Relaxed surfaces of Fe6P2Si (P-6)

Miller indices refer to the conventional cell with roughly a = 6.0 Å, c = 3.3 Å. A slab's termination, or an adsorbate's site, needn't be the most stable one. Unless it was free, the lattice is the bulk crystal's, which may come from another functional.

A (20-21) slab (36 Fe, 12 P and 6 Si atoms, net moment 79.3 μB), relaxed in r2SCAN with the first 20 atoms held:
54
Lattice="6.0981 0 0 3.0491 8.1866 0 0 0 25.6204" pbc="T T F"
Fe 7.924 5.114 10.48
Fe 1.462 2.539 11.105
Fe 1.847 0.014 11.673
Si 6.098 6.094 11.744
Fe 3.804 5.859 12.022
Fe 3.881 1.695 12.105
P 3.049 3.763 12.08
Fe 5.475 3.771 12.071
P 6.098 1.432 12.417
Fe 7.924 7.504 12.497
Fe 7.56 4.929 13.123
Fe 1.847 2.404 13.69
Si 3.049 0.297 13.762
Fe 0.755 0.062 14.039
Fe 3.881 4.085 14.123
P 3.049 6.153 14.098
Fe 5.475 6.161 14.089
P 6.098 3.822 14.434
Fe 4.875 1.708 14.515
Fe 7.56 7.319 15.141
Fe 4.545 6.023 7.254
P 6.296 7.307 7.523
Si 6.143 1.308 7.612
Fe 4.936 3.395 7.814
Fe 3.884 1.156 8.06
P 2.95 4.675 8.057
Fe 6.835 5.202 8.165
Fe 8.542 7.079 8.21
Fe 1.774 2.712 8.504
Fe 1.547 0.036 8.865
Fe 4.859 5.785 9.637
Si 6.116 3.69 9.775
P 2.985 1.316 10.042
Fe 3.783 3.42 9.983
Fe 6.862 7.433 9.999
Fe 5.495 1.316 10.062
P 3.078 7.207 10.388
Si 3.047 2.64 15.763
Fe 1.918 4.778 15.788
P 6.048 0.399 16.115
Fe 6.798 2.527 16.145
Fe 2.406 0.343 16.153
Fe 3.816 6.462 16.193
P 6.109 6.193 16.38
Fe 4.707 4.057 16.776
Fe 4.528 1.578 17.261
Fe 7.817 7.203 17.681
Fe 6.82 4.78 17.921
Fe 2.346 2.736 18.018
Fe 0.773 0.656 18.13
Si 3.011 5.152 18.142
Fe 4.976 6.611 18.3
P 6.065 2.784 18.447
P 3.023 0.469 18.58

A (10-11) slab (24 Fe, 8 P and 4 Si atoms, net moment 54.1 μB), relaxed in r2SCAN with the first 14 atoms held:
36
Lattice="6.0981 0 0 3.0491 6.1378 0 0 0 24.6102" pbc="T T F"
Fe 6.93 2.821 10.428
P 3.049 2.47 10.636
Fe 2.426 4.792 11.078
P 6.098 4.782 11.084
Si 6.098 0.955 11.533
Fe 3.804 0.643 11.718
Fe 4.896 2.969 12.158
Fe 4.511 5.54 12.452
Fe 1.826 2.04 12.708
Fe 6.93 4.415 13.119
P 3.049 4.064 13.327
P 3.049 0.238 13.775
Fe 5.475 0.248 13.769
Si 6.098 2.549 14.224
Fe 4.527 2.502 7.318
Fe 4.887 5.062 7.582
P 3.006 0.882 7.675
Fe 0.819 1.341 7.949
P 6.382 3.439 8.026
Fe 2.528 3.14 8.54
Si 2.954 5.508 8.685
Fe 6.848 5.292 9.102
Fe 4.904 1.426 9.469
Fe 4.57 3.97 9.72
Fe 1.78 0.485 10.018
Fe 3.785 2.201 14.495
Fe 4.791 4.539 14.815
Fe 1.462 0.965 15.152
Fe 1.863 3.6 15.393
Fe 6.889 5.903 15.791
Fe 5.405 1.781 16.313
P 2.943 5.652 16.283
P 3.019 1.704 16.777
Fe 3.859 3.684 16.889
Si 6.143 3.949 16.973
Fe 4.951 5.952 17.237
